Relaxed structures from a DFT study of Si on C's site near the interface of SiO2 on the polar faces of 4H-SiC

They can include metastable forms and reference structures, such as a clean host or a free molecule. Learned potentials proposed many of the starting structures, and made any amorphous part.

A periodic cell (C90H8O63Si121, charge +1, net moment 1 μB), relaxed in r2SCAN:
282
Lattice="11.0972 0 0 -0.4268 11.089 0 -0.8096 0.6209 25.9901" pbc="T T T"
Si 3.166 7.556 0.375
C 4.08 4.546 0.516
C 4.96 1.63 0.649
C 6.19 6.877 0.649
C 7.985 1.064 0.721
C 8.294 9.049 0.688
C 2.346 10.617 0.723
C 10.87 0.119 0.759
C 1.891 2.395 0.775
C 10.011 3.043 0.783
C 7.048 3.903 0.759
C 0.926 5.237 0.758
C 9.212 6.069 0.789
C 0.175 8.294 0.807
C 5.37 9.869 0.793
Si 6.615 2.188 1.346
Si 3.648 2.853 1.256
Si 5.746 5.133 1.276
Si 2.71 5.612 1.266
Si 7.892 7.34 1.336
Si 7.083 10.366 1.278
Si 1.464 0.691 1.383
Si 0.578 3.543 1.411
Si 8.749 4.322 1.381
Si 5.061 8.168 1.417
Si 1.802 8.982 1.423
Si 9.977 9.525 1.39
Si 4.066 11.06 1.368
Si 9.644 1.372 1.497
Si -0.209 6.585 1.458
C 6.611 2.158 3.231
C 3.632 2.891 3.177
C 5.743 5.119 3.18
C 2.761 5.817 3.175
C 7.894 7.325 3.221
C 7.058 10.323 3.197
C 4.052 11.04 3.242
C 1.484 0.67 3.263
C 9.616 1.392 3.33
C 0.626 3.606 3.279
C 8.749 4.364 3.254
C -0.207 6.576 3.297
C 4.917 8.083 3.26
C 1.911 8.827 3.267
C 10.014 9.529 3.265
Si 5.325 3.391 3.847
Si 4.47 6.337 3.837
Si 6.189 0.439 3.87
Si 3.2 1.177 3.875
Si 0.219 1.896 3.938
Si 8.312 2.64 3.895
Si 2.349 4.104 3.864
Si 10.454 4.845 3.905
Si 7.452 5.599 3.853
Si 1.508 7.071 3.868
Si 9.596 7.81 3.9
Si 6.631 8.585 3.87
Si 3.629 9.322 3.887
Si 0.619 10.046 3.919
Si 8.741 10.763 3.916
C 5.324 3.385 5.744
C 7.453 5.601 5.743
C 4.467 6.345 5.733
C 6.182 0.421 5.758
C 3.195 1.172 5.769
C 0.211 1.898 5.804
C 8.309 2.637 5.771
C 2.352 4.119 5.757
C 10.453 4.853 5.777
C 1.506 7.077 5.754
C 9.596 7.812 5.775
C 6.611 8.572 5.753
C 3.62 9.307 5.77
C 0.628 10.037 5.795
C 8.736 10.761 5.788
Si 1.492 0.675 6.425
Si 9.588 1.401 6.402
Si 6.597 2.143 6.388
Si 3.626 2.892 6.405
Si 0.646 3.63 6.402
Si 8.736 4.365 6.384
Si 5.742 5.114 6.372
Si 2.775 5.845 6.397
Si -0.206 6.581 6.386
Si 7.879 7.328 6.38
Si 4.899 8.069 6.386
Si 1.919 8.801 6.407
Si 10.017 9.536 6.419
Si 7.028 10.286 6.414
Si 4.05 11.03 6.407
C 5.735 5.115 8.25
C 7.871 7.335 8.247
C 1.486 0.676 8.304
C 9.584 1.397 8.267
C 6.589 2.132 8.266
C 3.623 2.889 8.295
C 0.65 3.632 8.271
C 8.737 4.362 8.255
C 2.767 5.846 8.287
C -0.205 6.586 8.255
C 4.895 8.067 8.273
C 1.915 8.801 8.288
C 10.018 9.54 8.293
C 7.022 10.286 8.296
C 4.043 11.025 8.295
Si 9.17 6.117 8.842
Si 7.881 0.924 8.931
Si 1.917 2.407 8.941
Si 10.044 3.112 8.867
Si 6.999 3.862 8.852
Si 4.042 4.613 8.932
Si 1.06 5.351 8.926
Si 6.172 6.834 8.903
Si 3.196 7.569 8.93
Si 0.204 8.305 8.916
Si 8.303 9.049 8.918
Si 5.316 9.787 8.935
Si 2.339 10.527 8.93
Si -0.659 11.272 8.924
Si 4.891 1.656 8.954
C 10.053 3.1 10.723
C 6.987 3.852 10.7
C 9.165 6.122 10.687
C 7.881 0.927 10.835
C 1.911 2.414 10.84
C 4.042 4.614 10.834
C 1.055 5.347 10.83
C 6.169 6.833 10.795
C 3.195 7.571 10.83
C 0.195 8.299 10.8
C 8.299 9.048 10.806
C 5.312 9.787 10.833
C 2.329 10.528 10.811
C -0.666 11.279 10.81
C 4.884 1.654 10.877
Si 8.734 4.358 11.122
Si 1.474 0.68 11.423
Si 5.774 5.096 11.408
Si -0.255 6.565 11.414
Si 7.884 7.302 11.404
Si 1.898 8.803 11.431
Si 10.015 9.547 11.411
Si 9.588 1.43 11.469
Si 6.609 2.168 11.468
Si 3.604 2.906 11.514
Si 0.606 3.626 11.471
Si 2.766 5.848 11.471
Si 4.903 8.063 11.477
Si 7.023 10.282 11.452
Si 4.023 11.001 11.489
C 8.737 4.341 12.844
C 1.475 0.681 13.275
C 5.814 5.083 13.287
C -0.287 6.537 13.311
C 7.899 7.273 13.296
C 1.874 8.799 13.3
C 10.015 9.562 13.277
C 7.021 10.281 13.334
C 9.583 1.456 13.443
C 6.619 2.178 13.399
C 0.563 3.629 13.418
C 2.78 5.861 13.374
C 4.915 8.057 13.415
C 4.017 10.982 13.403
C 3.582 2.924 13.47
Si 7.635 5.442 13.819
Si 8.354 2.882 13.903
Si 10.194 4.797 13.871
Si 4.55 6.301 13.94
Si 1.418 7.077 13.91
Si 9.594 7.818 13.862
Si 0.616 10.049 13.897
Si 8.727 10.781 13.942
Si 6.166 0.425 13.968
Si 3.164 1.151 13.968
Si 0.224 1.878 14.004
Si 5.345 3.414 13.979
Si 6.657 8.529 13.971
Si 3.55 9.219 14.039
Si 2.243 4.196 14.056
C 8.719 4.412 15.169
H 1.25 7.155 15.354
O 9.532 7.952 15.492
O 0.668 10.22 15.542
O 6.046 0.401 15.58
O 2.96 1.034 15.598
O 5.498 3.624 15.611
O 4.778 6.164 15.57
O 6.975 8.566 15.602
O 8.726 10.524 15.574
O 0.427 1.669 15.664
O 1.977 4.471 15.671
O 3.302 8.939 15.651
Si 8.473 9.011 16.133
Si 1.533 0.556 16.223
H 8.7 4.455 16.255
Si 5.166 4.912 16.537
Si 6.208 0.728 17.137
H 10.392 1.726 17.11
Si 2.373 5.123 17.111
O 2.401 6.738 17.101
Si 3.038 8.234 17.104
O 7.438 1.764 17.286
O 3.857 4.567 17.423
O 4.875 1.45 17.719
O 6.253 5.27 17.672
O 8.717 8.95 17.701
O 1.655 0.432 17.821
O 4.499 8.159 17.77
O 6.053 10.39 17.871
O 9.994 1.506 17.964
O 2.05 9.099 18.053
O 1.477 4.566 18.34
Si 8.58 2.14 18.364
O 8.7 3.761 18.5
Si 5.536 9.042 18.617
O 8.915 6.461 18.691
Si 8.329 7.958 18.908
Si 1.439 10.324 18.916
O 6.72 8.018 19.011
Si 4.524 2.196 19.115
O 2.95 2.541 19.221
Si 5.848 5.024 19.263
O 5.435 3.472 19.42
Si 8.669 5.055 19.474
Si 1.854 3.639 19.631
O -0.015 10.039 19.554
H 4.807 5.927 19.744
O 8.102 1.455 19.755
O 4.802 9.521 19.964
O 7.2 5.2 20.142
O 0.483 2.959 20.172
O 8.95 8.594 20.24
O 2.449 10.636 20.174
O 4.928 1.137 20.258
O 9.767 4.844 20.638
Si 4.016 10.744 20.639
Si 10.014 9.703 20.712
O 2.454 4.513 20.892
Si 8.616 1.162 21.249
Si -0.556 3.567 21.27
O 9.2 10.982 21.274
O 1.007 6.549 21.57
O 9.474 2.457 21.725
O -0.273 8.988 21.911
Si 1.631 5.152 22.133
O 7.309 0.936 22.199
O 4.498 10.659 22.188
O 0.377 4.154 22.486
Si 0.241 7.61 22.518
Si 5.595 11.495 23.045
O 10.091 6.816 23.212
O 2.48 5.441 23.496
O 1.425 8.058 23.52
O 5.18 1.503 23.86
O 4.211 8.442 23.954
O 8.887 4.49 24.111
O 2.489 10.355 24.116
O 4.238 3.737 24.233
Si 2.654 8.761 24.236
O 9.804 2.058 24.322
O 4.972 6.086 24.305
O 6.815 8.215 24.287
O 8.742 10.403 24.323
O 6.174 10.612 24.266
O 0.024 11.245 24.323
O 2.573 1.748 24.41
Si 9.677 5.894 24.459
Si 3.645 5.167 24.596
Si 5.374 7.59 24.736
Si 4.09 2.242 24.755
Si 7.361 9.685 24.813
Si 1.526 11.412 24.852
Si 9.659 11.648 24.878
Si 8.822 3.138 25.038
O 7.466 2.149 25.312
O -0.015 5.712 25.305
O 8.651 6.788 25.357
H 1 3.034 25.671
H 6.267 4.5 25.654
H -0.636 8.895 25.701
H 4.532 10.459 25.692

A periodic cell (C90H8O63Si121, charge +1, net moment 1 μB), relaxed in r2SCAN:
282
Lattice="11.0972 0 0 -0.4268 11.089 0 -0.8096 0.6209 25.9901" pbc="T T T"
Si 3.314 7.582 0.33
C 4.098 4.536 0.518
C 4.964 1.621 0.621
C 10.854 0.127 0.745
C 7.974 1.06 0.739
C 0.926 5.266 0.729
C 8.266 9.044 0.702
C 2.33 10.65 0.673
C 1.885 2.413 0.758
C 10.004 3.051 0.775
C 7.048 3.9 0.774
C 9.207 6.077 0.814
C 6.237 6.84 0.77
C 0.134 8.312 0.769
C 5.364 9.847 0.821
Si 3.65 2.845 1.244
Si 2.727 5.629 1.185
Si 5.753 5.104 1.329
Si 1.806 8.962 1.253
Si 7.066 10.362 1.3
Si 4.056 11.049 1.346
Si 1.458 0.703 1.355
Si 6.611 2.183 1.351
Si 0.579 3.565 1.387
Si 8.749 4.329 1.393
Si -0.205 6.597 1.433
Si 7.917 7.327 1.385
Si 9.966 9.522 1.372
Si 9.64 1.377 1.493
Si 5.087 8.138 1.497
C 2.771 5.832 3.124
C 1.485 0.674 3.238
C 6.608 2.157 3.235
C 3.638 2.889 3.164
C 5.745 5.109 3.211
C 1.934 8.813 3.166
C 7.06 10.323 3.212
C 4.049 11.041 3.226
C 9.617 1.396 3.326
C 0.629 3.614 3.259
C 8.751 4.364 3.262
C -0.206 6.581 3.28
C 7.904 7.33 3.256
C 4.937 8.084 3.315
C 10.014 9.531 3.251
Si 2.353 4.113 3.833
Si 4.47 6.336 3.844
Si 1.516 7.079 3.823
Si 6.187 0.436 3.869
Si 3.199 1.176 3.859
Si 0.224 1.899 3.92
Si 8.313 2.639 3.895
Si 5.324 3.382 3.858
Si 10.46 4.852 3.896
Si 7.46 5.6 3.871
Si 9.608 7.814 3.901
Si 6.644 8.588 3.9
Si 3.625 9.319 3.864
Si 0.636 10.034 3.864
Si 8.749 10.765 3.913
C 2.357 4.125 5.735
C 4.469 6.343 5.737
C 1.514 7.081 5.726
C 6.184 0.42 5.757
C 3.198 1.174 5.757
C 0.217 1.9 5.791
C 8.312 2.636 5.772
C 5.327 3.382 5.75
C 10.459 4.855 5.769
C 7.458 5.601 5.755
C 9.605 7.813 5.775
C 6.621 8.574 5.773
C 3.619 9.309 5.755
C 0.64 10.032 5.759
C 8.744 10.762 5.786
Si 1.497 0.671 6.405
Si 9.595 1.402 6.396
Si 6.601 2.141 6.389
Si 3.627 2.893 6.395
Si 0.653 3.632 6.388
Si 8.743 4.365 6.383
Si 5.745 5.112 6.375
Si 2.776 5.848 6.386
Si -0.195 6.584 6.374
Si 7.889 7.33 6.386
Si 4.901 8.072 6.381
Si 1.923 8.801 6.39
Si 10.03 9.537 6.406
Si 7.035 10.289 6.417
Si 4.05 11.03 6.397
C -0.197 6.586 8.248
C 1.491 0.673 8.291
C 9.59 1.398 8.264
C 6.595 2.132 8.267
C 3.625 2.889 8.289
C 0.656 3.632 8.262
C 8.744 4.362 8.255
C 5.74 5.116 8.252
C 2.77 5.846 8.28
C 7.879 7.335 8.252
C 4.899 8.069 8.271
C 1.919 8.8 8.277
C 10.026 9.541 8.285
C 7.029 10.289 8.299
C 4.047 11.025 8.289
Si 9.178 6.117 8.84
Si 7.887 0.925 8.93
Si 4.895 1.656 8.948
Si 1.921 2.404 8.932
Si 10.052 3.112 8.862
Si 7.005 3.863 8.851
Si 4.045 4.613 8.927
Si 1.065 5.35 8.92
Si 6.177 6.835 8.901
Si 3.199 7.57 8.924
Si 0.211 8.305 8.909
Si 8.311 9.052 8.916
Si 5.321 9.789 8.932
Si 2.342 10.526 8.921
Si -0.652 11.272 8.917
C 10.06 3.1 10.721
C 6.993 3.852 10.7
C 9.172 6.122 10.686
C 7.887 0.928 10.836
C 1.916 2.412 10.835
C 4.046 4.614 10.832
C 1.06 5.346 10.827
C 6.175 6.833 10.795
C 3.2 7.571 10.828
C 0.201 8.299 10.797
C 8.305 9.049 10.807
C 5.318 9.787 10.832
C 2.334 10.527 10.806
C -0.66 11.279 10.806
C 4.889 1.654 10.874
Si 8.741 4.358 11.119
Si 1.48 0.678 11.42
Si 5.779 5.096 11.406
Si -0.249 6.564 11.411
Si 7.891 7.302 11.402
Si 1.903 8.802 11.428
Si 10.022 9.547 11.409
Si 9.596 1.431 11.466
Si 6.614 2.167 11.465
Si 3.608 2.904 11.509
Si 0.612 3.625 11.468
Si 2.772 5.847 11.468
Si 4.908 8.062 11.475
Si 7.028 10.283 11.452
Si 4.027 11 11.485
C 8.743 4.341 12.842
C 1.481 0.68 13.276
C 5.819 5.082 13.288
C -0.281 6.536 13.311
C 7.905 7.274 13.297
C 1.88 8.798 13.3
C 10.021 9.562 13.278
C 7.024 10.282 13.339
C 9.589 1.456 13.442
C 6.623 2.177 13.399
C 0.569 3.628 13.42
C 2.786 5.86 13.374
C 4.921 8.055 13.418
C 4.02 10.98 13.402
C 3.587 2.923 13.468
Si 7.641 5.441 13.817
Si 8.36 2.881 13.9
Si 10.2 4.796 13.868
Si 4.556 6.298 13.941
Si 1.424 7.076 13.909
Si 9.601 7.818 13.861
Si 0.622 10.048 13.898
Si 8.733 10.783 13.94
Si 6.166 0.426 13.971
Si 3.169 1.149 13.968
Si 0.23 1.877 14.005
Si 5.35 3.412 13.976
Si 6.663 8.529 13.973
Si 3.556 9.217 14.038
Si 2.249 4.194 14.055
C 8.724 4.411 15.167
H 1.259 7.153 15.355
O 9.541 7.954 15.492
O 0.678 10.218 15.547
O 6.017 0.417 15.586
O 2.97 1.035 15.602
O 5.499 3.614 15.612
O 4.78 6.155 15.574
O 6.985 8.568 15.607
O 8.733 10.53 15.574
O 0.436 1.665 15.669
O 1.989 4.467 15.676
O 3.311 8.935 15.653
Si 8.484 9.017 16.132
Si 1.544 0.554 16.227
H 8.705 4.454 16.252
Si 5.17 4.901 16.538
Si 6.202 0.733 17.142
H 10.393 1.722 17.093
Si 2.385 5.115 17.116
O 2.417 6.731 17.111
Si 3.053 8.227 17.103
O 7.425 1.779 17.272
O 3.867 4.555 17.434
O 6.26 5.257 17.673
O 8.739 8.964 17.702
O 1.673 0.427 17.83
O 4.876 1.427 17.785
O 4.516 8.157 17.771
O 9.989 1.507 17.947
O 6.073 10.39 17.859
O 2.069 9.091 18.061
Si 8.576 2.144 18.345
O 1.49 4.563 18.351
O 8.705 3.762 18.492
Si 5.561 9.043 18.604
O 8.932 6.465 18.666
Si 8.356 7.963 18.901
Si 1.459 10.316 18.922
O 6.747 8.025 19.009
Si 4.541 2.194 19.175
O 2.978 2.578 19.309
Si 5.866 5.017 19.266
O 5.476 3.46 19.449
Si 8.683 5.065 19.454
O 0.016 10.032 19.585
O 8.092 1.449 19.73
Si 1.857 3.672 19.667
H 4.815 5.909 19.748
O 4.836 9.526 19.956
O 7.221 5.218 20.134
O 0.496 2.962 20.198
O 8.989 8.575 20.243
O 2.471 10.614 20.189
O 4.928 1.136 20.337
O 9.789 4.862 20.612
Si 10.024 9.707 20.726
Si 4.037 10.721 20.655
O 2.39 4.605 20.921
Si 8.608 1.165 21.223
Si -0.569 3.577 21.267
O 9.195 10.988 21.253
O 9.45 2.469 21.697
O 0.982 6.643 21.746
O -0.285 9.025 21.969
O 7.299 0.924 22.166
Si 1.571 5.189 22.194
O 4.526 10.573 22.217
O 0.324 4.177 22.504
Si 0.096 7.638 22.66
Si 5.585 11.535 23.031
O 9.9 6.833 23.204
Si 2.548 8.882 23.545
O 2.412 5.436 23.565
O 5.11 1.568 23.724
O 1.142 8.114 23.853
O 2.418 10.395 24.043
O 8.786 4.491 24.111
O 4.271 3.787 24.231
O 4.856 6.209 24.24
O 9.726 2.056 24.301
O 6.481 8.369 24.281
O 8.677 10.399 24.322
O 6.141 10.765 24.33
O -0.021 11.29 24.287
O 2.559 1.795 24.374
Si 9.531 5.912 24.477
Si 3.618 5.181 24.619
Si 4.084 2.278 24.722
O 3.542 8.268 24.816
Si 7.267 9.745 24.849
Si 1.484 11.469 24.819
Si 9.609 11.654 24.867
Si 8.767 3.142 25.042
Si 5.248 7.581 24.961
O 7.407 2.169 25.324
O -0.137 5.753 25.277
O 8.466 6.799 25.342
H 0.999 3.056 25.653
H 6.253 4.51 25.668
H -0.714 8.882 25.665
H 4.515 10.422 25.721

A periodic cell (C90H8O63Si121, charge +2), relaxed in r2SCAN:
282
Lattice="11.0972 0 0 -0.4268 11.089 0 -0.8096 0.6209 25.9901" pbc="T T T"
Si 3.169 7.558 0.366
C 4.076 4.551 0.511
C 4.956 1.635 0.646
C 6.186 6.878 0.643
C 7.982 1.066 0.715
C 0.918 5.234 0.747
C 8.294 9.05 0.683
C 2.347 10.616 0.717
C 10.869 0.12 0.754
C 1.889 2.396 0.77
C 10.007 3.043 0.777
C 7.043 3.904 0.754
C 9.209 6.068 0.775
C 0.179 8.293 0.802
C 5.371 9.872 0.789
Si 6.61 2.191 1.341
Si 3.644 2.857 1.252
Si 5.741 5.136 1.271
Si 2.704 5.619 1.264
Si 7.888 7.348 1.333
Si 7.082 10.371 1.273
Si 1.46 0.692 1.379
Si 0.571 3.542 1.407
Si 8.744 4.321 1.375
Si 5.06 8.175 1.416
Si 1.802 8.986 1.421
Si 9.976 9.531 1.387
Si 4.065 11.065 1.363
Si 9.64 1.374 1.493
Si -0.212 6.591 1.456
C 6.61 2.16 3.227
C 3.63 2.893 3.174
C 8.747 4.366 3.248
C 5.74 5.121 3.176
C 2.758 5.819 3.172
C 7.891 7.326 3.217
C 7.057 10.324 3.193
C 4.051 11.042 3.239
C 1.482 0.672 3.259
C 9.614 1.393 3.327
C 0.624 3.608 3.275
C -0.211 6.577 3.293
C 4.915 8.085 3.258
C 1.91 8.828 3.263
C 10.013 9.53 3.262
Si 5.322 3.393 3.843
Si 7.449 5.6 3.849
Si 4.468 6.339 3.834
Si 6.187 0.442 3.867
Si 3.198 1.18 3.872
Si 0.217 1.899 3.934
Si 8.309 2.642 3.891
Si 2.346 4.106 3.861
Si 10.45 4.846 3.901
Si 1.505 7.074 3.866
Si 9.593 7.813 3.898
Si 6.629 8.589 3.867
Si 3.628 9.326 3.886
Si 0.616 10.05 3.917
Si 8.738 10.767 3.913
C 5.322 3.387 5.742
C 7.451 5.603 5.74
C 4.465 6.347 5.731
C 6.609 8.574 5.75
C 6.18 0.423 5.755
C 3.193 1.174 5.767
C 0.209 1.9 5.802
C 8.307 2.638 5.768
C 2.349 4.121 5.755
C 10.451 4.854 5.773
C 1.503 7.079 5.752
C 9.594 7.814 5.773
C 3.619 9.309 5.768
C 0.627 10.038 5.792
C 8.735 10.762 5.786
Si 1.491 0.676 6.423
Si 9.586 1.403 6.4
Si 6.595 2.144 6.385
Si 3.625 2.893 6.402
Si 0.644 3.631 6.399
Si 8.734 4.367 6.38
Si 5.74 5.114 6.369
Si 2.773 5.846 6.395
Si -0.208 6.582 6.383
Si 7.877 7.328 6.377
Si 4.897 8.069 6.384
Si 1.918 8.803 6.406
Si 10.016 9.537 6.417
Si 7.026 10.287 6.412
Si 4.049 11.031 6.405
C 5.732 5.117 8.248
C 7.868 7.337 8.245
C 1.484 0.678 8.302
C 9.581 1.399 8.267
C 6.587 2.133 8.264
C 3.62 2.891 8.294
C 0.647 3.634 8.271
C 8.734 4.364 8.253
C 2.765 5.848 8.286
C -0.207 6.588 8.253
C 4.893 8.069 8.271
C 1.913 8.803 8.287
C 10.015 9.541 8.291
C 7.02 10.287 8.295
C 4.041 11.027 8.294
Si 9.169 6.118 8.841
Si 7.878 0.924 8.931
Si 1.916 2.408 8.941
Si 10.042 3.113 8.867
Si 6.997 3.863 8.85
Si 4.04 4.613 8.931
Si 1.059 5.352 8.926
Si 6.17 6.834 8.902
Si 3.195 7.57 8.93
Si 0.203 8.306 8.916
Si 8.301 9.05 8.918
Si 5.314 9.788 8.935
Si 2.338 10.528 8.93
Si -0.66 11.273 8.924
Si 4.89 1.657 8.955
C 10.05 3.101 10.726
C 6.983 3.854 10.698
C 9.162 6.125 10.684
C 7.878 0.929 10.835
C 1.908 2.417 10.839
C 4.038 4.617 10.833
C 1.052 5.35 10.829
C 6.166 6.835 10.794
C 3.193 7.573 10.83
C 0.192 8.301 10.8
C 8.296 9.049 10.805
C 5.309 9.789 10.832
C 2.326 10.53 10.81
C -0.669 11.282 10.809
C 4.88 1.656 10.876
Si 8.725 4.364 11.123
Si 1.469 0.684 11.426
Si 5.768 5.101 11.41
Si -0.261 6.568 11.418
Si 7.878 7.306 11.407
Si 1.893 8.807 11.435
Si 10.01 9.55 11.415
Si 9.583 1.433 11.476
Si 6.603 2.171 11.473
Si 3.6 2.91 11.519
Si 0.601 3.631 11.477
Si 2.762 5.851 11.475
Si 4.898 8.067 11.482
Si 7.018 10.286 11.455
Si 4.019 11.004 11.494
C 8.739 4.338 12.844
C 1.474 0.683 13.276
C 5.814 5.083 13.286
C -0.289 6.537 13.312
C 7.898 7.272 13.296
C 1.872 8.8 13.3
C 10.013 9.562 13.278
C 7.018 10.281 13.334
C 9.581 1.456 13.444
C 6.616 2.179 13.4
C 0.561 3.63 13.418
C 2.779 5.863 13.375
C 4.914 8.057 13.415
C 4.014 10.982 13.404
C 3.58 2.926 13.471
Si 7.631 5.443 13.825
Si 8.349 2.884 13.91
Si 10.19 4.799 13.877
Si 4.548 6.303 13.947
Si 1.414 7.08 13.916
Si 9.591 7.82 13.868
Si 0.612 10.052 13.903
Si 8.723 10.782 13.949
Si 6.162 0.426 13.976
Si 3.16 1.153 13.975
Si 0.221 1.88 14.011
Si 5.341 3.417 13.986
Si 6.653 8.531 13.977
Si 3.546 9.22 14.047
Si 2.239 4.199 14.064
C 8.713 4.415 15.171
H 1.243 7.159 15.36
O 9.528 7.953 15.495
O 0.664 10.224 15.544
O 6.041 0.401 15.583
O 2.957 1.035 15.601
O 5.499 3.629 15.613
O 4.779 6.166 15.571
O 6.973 8.566 15.604
O 8.723 10.524 15.577
O 0.426 1.672 15.665
O 1.967 4.476 15.673
O 3.297 8.937 15.653
Si 8.469 9.012 16.143
Si 1.53 0.558 16.232
H 8.692 4.458 16.256
Si 5.163 4.914 16.545
Si 6.207 0.728 17.144
H 10.394 1.74 17.125
Si 2.366 5.125 17.117
O 2.396 6.74 17.099
Si 3.034 8.236 17.112
O 7.438 1.763 17.281
O 3.85 4.567 17.419
O 4.873 1.451 17.721
O 6.249 5.275 17.677
O 8.713 8.952 17.707
O 1.652 0.436 17.826
O 4.498 8.16 17.77
O 6.052 10.388 17.871
O 9.99 1.507 17.973
O 2.046 9.104 18.054
O 1.47 4.566 18.343
Si 8.575 2.144 18.366
O 8.695 3.765 18.494
Si 5.533 9.043 18.621
O 8.912 6.463 18.69
Si 8.325 7.958 18.915
Si 1.433 10.326 18.922
O 6.716 8.018 19.015
Si 4.521 2.198 19.118
O 2.947 2.543 19.221
Si 5.847 5.026 19.271
O 5.434 3.474 19.419
Si 8.667 5.057 19.472
Si 1.85 3.639 19.633
O -0.022 10.04 19.552
O 8.091 1.462 19.756
H 4.804 5.927 19.75
O 4.795 9.523 19.964
O 7.2 5.201 20.146
O 0.482 2.956 20.177
O 8.947 8.593 20.247
O 2.442 10.636 20.179
O 4.923 1.139 20.262
O 9.767 4.846 20.634
Si 4.01 10.745 20.64
Si 10.007 9.709 20.712
O 2.45 4.516 20.892
Si 8.61 1.167 21.248
Si -0.56 3.569 21.27
O 9.193 10.987 21.273
O 1.006 6.559 21.568
O 9.468 2.461 21.727
O -0.275 8.998 21.913
Si 1.625 5.158 22.129
O 7.306 0.939 22.203
O 4.492 10.659 22.19
O 0.37 4.162 22.488
Si 0.235 7.617 22.512
Si 5.591 11.495 23.041
O 10.083 6.821 23.204
O 2.473 5.448 23.495
O 1.41 8.059 23.531
O 5.179 1.5 23.866
O 4.208 8.439 23.943
O 8.878 4.494 24.11
O 2.491 10.355 24.112
O 4.235 3.739 24.229
Si 2.652 8.762 24.222
O 9.802 2.06 24.319
O 4.974 6.084 24.302
O 6.817 8.211 24.286
O 8.741 10.402 24.32
O 6.169 10.609 24.264
O 0.021 11.244 24.319
O 2.568 1.751 24.408
Si 9.671 5.896 24.444
Si 3.643 5.17 24.584
Si 4.086 2.244 24.747
Si 5.372 7.59 24.724
Si 7.359 9.685 24.804
Si 1.525 11.413 24.842
Si 9.657 11.649 24.868
Si 8.817 3.138 25.03
O 7.463 2.148 25.309
O -0.024 5.726 25.303
O 8.655 6.795 25.357
H 6.261 4.502 25.649
H 0.998 3.035 25.666
H -0.634 8.897 25.695
H 4.535 10.458 25.687
